Relaxed structures: Fm-3m Au(100) on P42/mnm FeGa3(001)

9 cells of Au(100) on 2 of FeGa3(001), with [01-1] along [110]; the film is strained by +0.0% and +0.0% in the plane and +0.0% along its normal. The learned potential PET-MAD placed the film on the substrate, for up to three pairs of terminations. DFT then relaxed up to 6 Å on each side of the interface, with the rest of the substrate held and the rest of the film rigid, and the same atoms of each slab alone.

The interface (Au54Fe28Ga84), relaxed in r2SCAN+rVV10:
166
Lattice="6.1677 6.1677 0 -6.1677 6.1677 0 0 0 48" pbc="T T F"
Ga -2.204 3.948 7.036
Ga -3.96 8.364 7.031
Ga 2.207 8.364 7.031
Ga -2.204 10.116 7.036
Ga 0.009 3.088 8.204
Ga -3.096 6.151 8.213
Ga 3.071 6.151 8.213
Ga 0.009 9.256 8.204
Fe 0.884 0.885 8.418
Fe -0.888 5.283 8.413
Fe 5.279 5.283 8.413
Fe 0.884 7.053 8.418
Ga 1.008 5.152 9.902
Ga -1.022 7.187 9.887
Ga 5.145 7.187 9.887
Ga 1.008 11.319 9.902
Ga -2.103 4.058 10.073
Ga -4.055 8.275 10.067
Ga 2.113 8.275 10.067
Ga -2.103 10.226 10.073
Fe -2.125 2.126 11.625
Ga 0.001 3.076 11.62
Fe -4.043 4.043 11.628
Fe 2.124 4.043 11.628
Ga -3.081 6.166 11.62
Ga 3.086 6.166 11.62
Fe -2.125 8.293 11.625
Ga 0.001 9.243 11.62
Ga 2.126 2.126 13.161
Ga -2.126 4.042 13.161
Ga 4.042 4.042 13.161
Ga 2.126 8.294 13.161
Ga -0.958 0.958 13.331
Ga -5.21 5.21 13.331
Ga 0.958 5.21 13.331
Ga -0.958 7.125 13.331
Fe 0.966 0.966 14.861
Ga 0 3.084 14.861
Fe -0.966 5.202 14.861
Fe 5.202 5.202 14.861
Ga -3.084 6.168 14.861
Ga 3.084 6.168 14.861
Fe 0.966 7.134 14.861
Ga 0 9.252 14.861
Ga -0.958 0.958 16.392
Ga -5.21 5.21 16.392
Ga 0.958 5.21 16.392
Ga -0.958 7.125 16.392
Ga 2.126 2.126 16.561
Ga -2.126 4.042 16.561
Ga 4.042 4.042 16.561
Ga 2.126 8.294 16.561
Fe -2.118 2.118 18.092
Ga 0 3.084 18.092
Fe 2.118 4.05 18.092
Fe -4.05 4.05 18.092
Ga -3.084 6.168 18.092
Ga 3.084 6.168 18.092
Fe -2.118 8.285 18.092
Ga 0 9.252 18.092
Ga 2.126 2.126 19.622
Ga -2.126 4.042 19.622
Ga 4.042 4.042 19.622
Ga 2.126 8.294 19.622
Ga -0.958 0.958 19.792
Ga -5.21 5.21 19.792
Ga 0.958 5.21 19.792
Ga -0.958 7.125 19.792
Fe 0.966 0.966 21.322
Ga 0 3.084 21.322
Fe -0.966 5.202 21.322
Fe 5.202 5.202 21.322
Ga -3.084 6.168 21.322
Ga 3.084 6.168 21.322
Fe 0.966 7.134 21.322
Ga 0 9.252 21.322
Ga -0.958 0.958 22.853
Ga -5.21 5.21 22.853
Ga 0.958 5.21 22.853
Ga -0.958 7.125 22.853
Ga 2.126 2.126 23.022
Ga -2.126 4.042 23.022
Ga 4.042 4.042 23.022
Ga 2.126 8.294 23.022
Fe 2.133 4.024 24.532
Ga -3.11 6.175 24.55
Fe -2.14 8.289 24.544
Ga -0.01 9.271 24.548
Fe -2.101 2.122 24.573
Ga 0.016 3.056 24.574
Fe -4.056 4.068 24.572
Ga 3.111 6.159 24.553
Ga 2.135 8.275 26.04
Ga -2.105 4.061 26.142
Ga 4.021 4.057 26.089
Ga -0.998 7.082 26.125
Ga 0.984 5.146 26.171
Ga -4.04 8.254 26.185
Ga -5.174 5.259 26.303
Ga -0.985 1.029 26.355
Fe 0.875 7.051 27.575
Fe -0.816 5.287 27.729
Ga 0.016 9.242 27.671
Fe 5.183 5.221 27.797
Ga 3 6.115 27.883
Fe -5.253 7.079 27.934
Ga 0.166 3.181 28.018
Ga -3.065 6.07 27.999
Au -1.525 1.553 29.137
Ga -2.335 9.793 29.116
Au -1.13 7.424 29.209
Au 1.248 10.844 29.325
Ga 1.756 8.123 29.437
Au 1.11 5.509 29.746
Ga -1.329 4.708 29.996
Au 1.662 2.789 30.153
Ga 0.232 0.485 30.598
Au -3.186 6.575 30.704
Au 3.673 5.599 30.768
Au -2.97 3.143 30.963
Au -0.486 9.38 30.96
Au -0.493 3.392 32.235
Au 1.421 5.387 32.559
Au -2.792 9.409 32.572
Au -0.747 7.211 32.655
Au -4.831 7.441 32.78
Au -0.593 11.504 32.765
Au -2.681 5.137 32.902
Au 3.475 7.361 32.88
Au 1.338 9.328 32.944
Au 1.38 3.28 34.72
Au -0.642 1.219 34.807
Au -0.621 5.243 34.764
Au -4.797 5.306 34.83
Au 3.435 5.256 34.775
Au -2.738 7.339 34.759
Au 1.343 7.274 34.809
Au -0.752 9.379 34.778
Au -2.701 3.19 34.855
Au -0.678 3.216 36.835
Au -2.734 5.272 36.835
Au 1.378 5.272 36.835
Au -4.79 7.328 36.835
Au -0.678 7.328 36.835
Au 3.434 7.328 36.835
Au -2.734 9.384 36.835
Au 1.378 9.384 36.835
Au -0.678 11.44 36.835
Au -0.685 1.151 38.903
Au -2.741 3.207 38.903
Au 1.371 3.207 38.903
Au -4.797 5.263 38.903
Au -0.685 5.263 38.903
Au 3.427 5.263 38.903
Au -2.741 7.319 38.903
Au 1.371 7.319 38.903
Au -0.685 9.375 38.903
Au -0.684 3.207 40.94
Au -2.74 5.263 40.94
Au 1.372 5.263 40.94
Au -4.796 7.319 40.94
Au -0.684 7.319 40.94
Au 3.428 7.319 40.94
Au -2.74 9.375 40.94
Au 1.372 9.375 40.94
Au -0.684 11.431 40.94

The strained slab of Fm-3m Au(100) alone (Au54), relaxed in r2SCAN+rVV10:
54
Lattice="6.1677 6.1677 0 -6.1677 6.1677 0 0 0 24" pbc="T T F"
Au -0.662 1.186 6.972
Au -2.719 3.242 6.972
Au 1.394 3.241 6.972
Au -4.774 5.297 6.972
Au -0.662 5.297 6.972
Au 3.45 5.297 6.972
Au -2.718 7.353 6.972
Au 1.394 7.353 6.972
Au -0.662 9.409 6.972
Au -0.663 3.241 8.961
Au -2.719 5.297 8.961
Au 1.393 5.297 8.962
Au -4.774 7.353 8.961
Au -0.663 7.353 8.962
Au 3.449 7.353 8.962
Au -2.718 9.409 8.961
Au 1.393 9.409 8.962
Au -0.663 11.465 8.961
Au -0.664 1.185 10.992
Au -2.72 3.241 10.992
Au 1.392 3.241 10.992
Au -4.776 5.297 10.992
Au -0.664 5.296 10.992
Au 3.448 5.297 10.992
Au -2.719 7.353 10.992
Au 1.392 7.352 10.992
Au -0.663 9.409 10.992
Au -0.666 3.239 13.032
Au -2.721 5.295 13.032
Au 1.39 5.295 13.032
Au -4.777 7.351 13.032
Au -0.666 7.351 13.032
Au 3.446 7.351 13.032
Au -2.721 9.407 13.032
Au 1.39 9.406 13.032
Au -0.666 11.462 13.032
Au -0.672 1.173 15.099
Au -2.728 3.229 15.099
Au 1.383 3.229 15.099
Au -4.784 5.285 15.099
Au -0.672 5.285 15.099
Au 3.439 5.285 15.099
Au -2.728 7.341 15.099
Au 1.383 7.341 15.099
Au -0.672 9.397 15.099
Au -0.672 3.23 17.136
Au -2.728 5.285 17.136
Au 1.384 5.285 17.136
Au -4.783 7.341 17.136
Au -0.672 7.341 17.136
Au 3.44 7.341 17.136
Au -2.728 9.397 17.136
Au 1.384 9.397 17.136
Au -0.672 11.453 17.136

The interface (Au54Fe28Ga84), relaxed in r2SCAN+rVV10:
166
Lattice="6.1677 6.1677 0 -6.1677 6.1677 0 0 0 48" pbc="T T F"
Ga -0.971 1.046 7.01
Ga -0.97 7.213 7.01
Ga -1.871 3.467 7.113
Ga -1.871 9.634 7.113
Ga -3.172 6.121 8.146
Ga 2.995 6.121 8.146
Ga 0.485 3.198 8.192
Ga 0.485 9.366 8.192
Fe -0.974 5.211 8.331
Fe 5.194 5.211 8.331
Fe 0.89 0.898 8.471
Fe 0.89 7.066 8.471
Ga -0.98 0.991 9.918
Ga -5.195 5.196 9.907
Ga 0.973 5.196 9.907
Ga -0.98 7.158 9.918
Ga -2.111 4.047 10.036
Ga -4.01 8.254 10.038
Ga 2.158 8.254 10.038
Ga -2.111 10.215 10.036
Fe -2.122 2.122 11.606
Ga 0.004 3.089 11.58
Fe -4.04 4.041 11.614
Fe 2.128 4.041 11.614
Ga -3.077 6.158 11.587
Ga 3.091 6.158 11.587
Fe -2.122 8.29 11.606
Ga 0.004 9.257 11.58
Ga 2.126 2.126 13.139
Ga -2.126 4.042 13.139
Ga 4.042 4.042 13.139
Ga 2.126 8.294 13.139
Ga -0.958 0.958 13.309
Ga -5.21 5.21 13.309
Ga 0.958 5.21 13.309
Ga -0.958 7.125 13.309
Fe 0.966 0.966 14.839
Ga 0 3.084 14.839
Fe -0.966 5.202 14.839
Fe 5.202 5.202 14.839
Ga -3.084 6.168 14.839
Ga 3.084 6.168 14.839
Fe 0.966 7.134 14.839
Ga 0 9.252 14.839
Ga -0.958 0.958 16.37
Ga -5.21 5.21 16.37
Ga 0.958 5.21 16.37
Ga -0.958 7.125 16.37
Ga 2.126 2.126 16.539
Ga -2.126 4.042 16.539
Ga 4.042 4.042 16.539
Ga 2.126 8.294 16.539
Fe -2.118 2.118 18.07
Ga 0 3.084 18.07
Fe 2.118 4.05 18.07
Fe -4.05 4.05 18.07
Ga -3.084 6.168 18.07
Ga 3.084 6.168 18.07
Fe -2.118 8.285 18.07
Ga 0 9.252 18.07
Ga 2.126 2.126 19.6
Ga -2.126 4.042 19.6
Ga 4.042 4.042 19.6
Ga 2.126 8.294 19.6
Ga -0.958 0.958 19.77
Ga -5.21 5.21 19.77
Ga 0.958 5.21 19.77
Ga -0.958 7.125 19.77
Fe 0.966 0.966 21.3
Ga 0 3.084 21.3
Fe -0.966 5.202 21.3
Fe 5.202 5.202 21.3
Ga -3.084 6.168 21.3
Ga 3.084 6.168 21.3
Fe 0.966 7.134 21.3
Ga 0 9.252 21.3
Ga -0.958 0.958 22.831
Ga -5.21 5.21 22.831
Ga 0.958 5.21 22.831
Ga -0.958 7.125 22.831
Ga 2.126 2.126 23
Ga -2.126 4.042 23
Ga 4.042 4.042 23
Ga 2.126 8.294 23
Fe -2.111 2.119 24.523
Ga -0.005 3.095 24.532
Fe 2.11 4.043 24.53
Fe -4.035 4.054 24.536
Ga 3.053 6.176 24.546
Fe -2.118 8.281 24.534
Ga -3.079 6.167 24.55
Ga 0.016 9.239 24.563
Ga -2.114 10.198 26.012
Ga 2.082 2.113 26.054
Ga -2.099 4.052 26.074
Ga 2.161 8.307 26.073
Ga 5.174 7.122 26.216
Ga 0.975 5.182 26.275
Ga -0.932 7.153 26.256
Ga 0.955 11.331 26.252
Fe -0.914 5.275 27.748
Fe -0.963 11.358 27.671
Fe 0.898 0.981 27.79
Ga -3.094 6.202 27.819
Fe 1.051 7.151 27.757
Ga -0.169 3.094 27.929
Ga 3.005 5.893 27.891
Ga -0.193 9.156 27.965
Ga 2.375 8.706 29.068
Ga 2.174 2.424 29.198
Ga 5.091 6.841 29.271
Au 1.111 11.057 29.273
Ga -0.248 6.59 29.643
Au -2.126 10.145 29.73
Au -2.377 4.748 29.847
Au 0.407 4.112 30.329
Au 2.249 6.37 30.411
Au 0.853 0.954 30.839
Au -2.351 7.339 30.808
Au 0.278 8.932 30.824
Au -1.97 2.305 30.908
Au 2.141 4.655 32.562
Au 0.136 6.742 32.573
Au 0.324 11.038 32.628
Au -1.907 4.737 32.66
Au 4.231 6.513 32.74
Au 0.11 2.698 32.822
Au 2.23 8.861 32.829
Au -1.819 9.135 32.756
Au -3.832 6.821 33.036
Au 0.158 0.642 34.822
Au -1.899 2.665 34.809
Au 2.247 2.776 34.813
Au 0.161 4.761 34.776
Au -1.778 6.825 34.826
Au 2.192 6.763 34.757
Au 0.197 8.873 34.779
Au -3.903 4.734 34.876
Au 4.307 4.758 34.86
Au 0.191 2.7 36.86
Au -1.865 4.756 36.86
Au 2.247 4.756 36.86
Au -3.921 6.812 36.86
Au 0.191 6.812 36.86
Au 4.303 6.812 36.86
Au -1.865 8.868 36.86
Au 2.247 8.868 36.86
Au 0.191 10.924 36.86
Au 0.184 0.634 38.928
Au -1.872 2.69 38.928
Au 2.24 2.69 38.928
Au -3.928 4.746 38.928
Au 0.184 4.746 38.928
Au 4.296 4.746 38.928
Au -1.872 6.802 38.928
Au 2.24 6.802 38.928
Au 0.184 8.858 38.928
Au 0.185 2.691 40.965
Au -1.871 4.747 40.965
Au 2.241 4.747 40.965
Au -3.927 6.802 40.965
Au 0.185 6.802 40.965
Au 4.296 6.802 40.965
Au -1.871 8.858 40.965
Au 2.241 8.858 40.965
Au 0.185 10.914 40.965
